Relaxed crystal structures

PrRh4B4 (P42/nmc), relaxed in r2SCAN:
{"group": "P4_2/nmc", "origin": 2, "cell": {"a": 5.353, "c": 7.525}, "sites": [["Pr", "2a", 0.75, 0.25, 0.75], ["Rh", "8g", 0.25, 0.502, 0.6077], ["B", "8g", 0.25, 0.0808, 0.9036]]}

YCo4B4 (P42/nmc), relaxed in r2SCAN:
{"group": "P4_2/nmc", "origin": 2, "cell": {"a": 4.995, "c": 6.929}, "sites": [["Y", "2a", 0.75, 0.25, 0.75], ["Co", "8g", 0.25, 0.5044, 0.6157], ["B", "8g", 0.25, 0.0743, 0.9099]]}

Co4AlB4 (Immm), relaxed in r2SCAN:
{"group": "Immm", "cell": {"a": 2.967, "b": 2.819, "c": 18.013}, "sites": [["Al", "2a", 0, 0, 0], ["Co", "4i", 0, 0, 0.4094], ["Co", "4j", 0.5, 0, 0.2945], ["B", "4i", 0, 0, 0.1238], ["B", "4j", 0.5, 0, 0.1795]]}

Cr4AlB4 (Immm), relaxed in r2SCAN:
{"group": "Immm", "cell": {"a": 2.905, "b": 2.918, "c": 18.773}, "sites": [["Al", "2a", 0, 0, 0], ["Cr", "4i", 0, 0, 0.4127], ["Cr", "4j", 0.5, 0, 0.2925], ["B", "4i", 0, 0, 0.1196], ["B", "4j", 0.5, 0, 0.1722]]}

Ni4ZnB4 (Immm), relaxed in r2SCAN:
{"group": "Immm", "cell": {"a": 2.967, "b": 2.845, "c": 18.268}, "sites": [["Zn", "2a", 0, 0, 0], ["Ni", "4i", 0, 0, 0.4102], ["Ni", "4j", 0.5, 0, 0.2909], ["B", "4i", 0, 0, 0.1221], ["B", "4j", 0.5, 0, 0.1755]]}

Cr4GaB4 (Pmmn), relaxed in r2SCAN:
{"group": "Pmmn", "origin": 2, "cell": {"a": 2.939, "b": 2.931, "c": 18.681}, "sites": [["Ga", "2a", 0.25, 0.25, 0.0435], ["Cr", "2a", 0.25, 0.25, 0.8745], ["Cr", "2b", 0.25, 0.75, 0.2478], ["Cr", "2b", 0.25, 0.75, 0.6647], ["Cr", "2a", 0.25, 0.25, 0.4563], ["B", "2a", 0.25, 0.25, 0.1626], ["B", "2b", 0.25, 0.75, 0.7863], ["B", "2b", 0.25, 0.75, 0.3688], ["B", "2a", 0.25, 0.25, 0.5771]]}

Cr4GaB4 (Immm), relaxed in r2SCAN:
{"group": "Immm", "cell": {"a": 2.921, "b": 2.939, "c": 18.759}, "sites": [["Ga", "2a", 0, 0, 0], ["Cr", "4i", 0, 0, 0.4133], ["Cr", "4j", 0.5, 0, 0.2928], ["B", "4i", 0, 0, 0.121], ["B", "4j", 0.5, 0, 0.1726]]}

Cr4GaB4 (P-4m2), relaxed in r2SCAN:
{"group": "P-4m2", "cell": {"a": 2.938, "c": 18.604}, "sites": [["Ga", "2g", 0, 0.5, 0.0432], ["Cr", "2g", 0, 0.5, 0.8748], ["Cr", "2e", 0, 0, 0.2473], ["Cr", "2f", 0.5, 0.5, 0.3354], ["Cr", "2g", 0, 0.5, 0.5438], ["B", "2g", 0, 0.5, 0.1622], ["B", "2f", 0.5, 0.5, 0.2137], ["B", "2e", 0, 0, 0.3687], ["B", "2g", 0, 0.5, 0.4231]]}

Cr4GaB4 (Pmmm), relaxed in r2SCAN:
{"group": "Pmmm", "cell": {"a": 2.939, "b": 2.961, "c": 19.092}, "sites": [["Ga", "2q", 0, 0, 0.0858], ["Cr", "1f", 0.5, 0.5, 0], ["Cr", "2t", 0.5, 0.5, 0.1697], ["Cr", "2r", 0, 0.5, 0.2878], ["Cr", "2s", 0.5, 0, 0.3742], ["Cr", "1c", 0, 0, 0.5], ["B", "2q", 0, 0, 0.2048], ["B", "2s", 0.5, 0, 0.2559], ["B", "2r", 0, 0.5, 0.4052], ["B", "2t", 0.5, 0.5, 0.4552]]}

Cr4GaB4 (Immm), relaxed in r2SCAN:
{"group": "Immm", "cell": {"a": 2.892, "b": 2.897, "c": 39.84}, "sites": [["Cr", "4i", 0, 0, 0.0747], ["Cr", "4i", 0, 0, 0.2706], ["Cr", "4j", 0.5, 0, 0.1318], ["Cr", "4j", 0.5, 0, 0.3276], ["Ga", "4i", 0, 0, 0.4689], ["B", "4i", 0, 0, 0.2138], ["B", "4i", 0, 0, 0.4094], ["B", "4j", 0.5, 0, 0.1884], ["B", "4j", 0.5, 0, 0.3846]]}
